Relaxed crystal structures

K3NaFeCl6 (P-1), relaxed in r2SCAN+U+rVV10:
{"group": "P-1", "cell": {"a": 6.517, "b": 11.525, "c": 11.548, "alpha": 60.55, "beta": 89.75, "gamma": 89.59}, "sites": [["K", "2i", 0.2458, 0.3746, 0.1188], ["K", "2i", 0.2479, 0.0043, 0.8756], ["K", "2i", 0.25, 0.6139, 0.5091], ["Na", "2i", 0.0927, 0.3327, 0.8334], ["Fe", "2i", 0.4037, 0.6695, 0.1661], ["Cl", "2i", 0.1706, 0.4802, 0.3337], ["Cl", "2i", 0.1754, 0.6852, 0.9803], ["Cl", "2i", 0.1762, 0.8334, 0.1863], ["Cl", "2i", 0.3664, 0.1673, 0.0175], ["Cl", "2i", 0.3695, 0.3103, 0.669], ["Cl", "2i", 0.374, 0.5131, 0.8166]]}

K3NaFeCl6 (P21/m), relaxed in r2SCAN+U+rVV10:
{"group": "P2_1/m", "cell": {"a": 15.12, "b": 3.998, "c": 14.679, "beta": 96.45}, "sites": [["K", "2e", 0.2726, 0.25, 0.9956], ["K", "2e", 0.1782, 0.25, 0.7111], ["K", "2e", 0.9198, 0.75, 0.5921], ["Na", "2e", 0.4642, 0.75, 0.8879], ["Fe", "2e", 0.0263, 0.25, 0.8991], ["Cl", "2e", 0.1317, 0.75, 0.878], ["Cl", "2e", 0.0771, 0.25, 0.0621], ["Cl", "2e", 0.9685, 0.25, 0.7461], ["Cl", "2e", 0.3547, 0.25, 0.8193], ["Cl", "2e", 0.4102, 0.75, 0.0657], ["Cl", "2e", 0.117, 0.75, 0.5606]]}

K3NaFeCl6 (P21/m), relaxed in r2SCAN+U+rVV10:
{"group": "P2_1/m", "cell": {"a": 15.484, "b": 4.032, "c": 16.302, "beta": 117.09}, "sites": [["K", "2e", 0.3705, 0.25, 0.9714], ["K", "2e", 0.4956, 0.25, 0.2629], ["K", "2e", 0.3641, 0.75, 0.4255], ["Na", "2e", 0.0251, 0.75, 0.9132], ["Fe", "2e", 0.2253, 0.25, 0.1085], ["Cl", "2e", 0.333, 0.75, 0.1133], ["Cl", "2e", 0.1532, 0.25, 0.9435], ["Cl", "2e", 0.2881, 0.25, 0.2689], ["Cl", "2e", 0.5753, 0.25, 0.1301], ["Cl", "2e", 0.5592, 0.75, 0.4205], ["Cl", "2e", 0.1053, 0.75, 0.1007]]}

K3NaFeCl6 (C2), relaxed in r2SCAN+U+rVV10:
{"group": "C2", "cell": {"a": 13.465, "b": 13.28, "c": 4.208, "beta": 90.85}, "sites": [["K", "2a", 0, 0, 0], ["K", "4c", 0.2212, 0.2601, 0.0129], ["Na", "2b", 0, 0.2448, 0.5], ["Fe", "2b", 0, 0.7308, 0.5], ["Cl", "2a", 0, 0.3521, 0], ["Cl", "2a", 0, 0.6474, 0], ["Cl", "4c", 0.1319, 0.8414, 0.4793], ["Cl", "4c", 0.1443, 0.115, 0.5094]]}

K3NaFeCl6 (P21/m), relaxed in r2SCAN+U:
{"group": "P2_1/m", "cell": {"a": 15.613, "b": 4.072, "c": 16.373, "beta": 116.85}, "sites": [["K", "2e", 0.3708, 0.25, 0.9715], ["K", "2e", 0.496, 0.25, 0.2631], ["K", "2e", 0.365, 0.75, 0.4259], ["Na", "2e", 0.0266, 0.75, 0.9158], ["Fe", "2e", 0.2256, 0.25, 0.1103], ["Cl", "2e", 0.3318, 0.75, 0.1142], ["Cl", "2e", 0.1538, 0.25, 0.9463], ["Cl", "2e", 0.2882, 0.25, 0.2698], ["Cl", "2e", 0.5748, 0.25, 0.1293], ["Cl", "2e", 0.5596, 0.75, 0.4206], ["Cl", "2e", 0.105, 0.75, 0.1024]]}

K3NaFeCl6 (C2/m), relaxed in r2SCAN+U+rVV10:
{"group": "C2/m", "cell": {"a": 30.995, "b": 3.947, "c": 17.015, "beta": 122.38}, "sites": [["K", "4i", 0.0525, 0, 0.9852], ["K", "4i", 0.1248, 0, 0.2499], ["K", "4i", 0.2821, 0.5, 0.4312], ["Na", "4i", 0.1893, 0.5, 0.9121], ["Fe", "4i", 0.1986, 0, 0.1148], ["Cl", "4i", 0.1473, 0.5, 0.1202], ["Cl", "4i", 0.142, 0, 0.9463], ["Cl", "4i", 0.2533, 0, 0.2761], ["Cl", "4i", 0.0352, 0.5, 0.1271], ["Cl", "4i", 0.1782, 0.5, 0.4106], ["Cl", "4i", 0.2525, 0.5, 0.1019]]}

K3NaFeCl6 (C2/m), relaxed in r2SCAN+U+rVV10:
{"group": "C2/m", "cell": {"a": 31.669, "b": 3.883, "c": 13.849, "beta": 95.97}, "sites": [["K", "4i", 0.1199, 0, 0.0341], ["K", "4i", 0.158, 0, 0.3057], ["K", "4i", 0.0186, 0, 0.1289], ["Na", "4i", 0.2777, 0.5, 0.4104], ["Fe", "4i", 0.2421, 0, 0.1111], ["Cl", "4i", 0.1921, 0.5, 0.1392], ["Cl", "4i", 0.2107, 0, 0.94], ["Cl", "4i", 0.2715, 0, 0.2716], ["Cl", "4i", 0.0887, 0.5, 0.2103], ["Cl", "4i", 0.1963, 0.5, 0.4598], ["Cl", "4i", 0.0519, 0.5, 0.949]]}
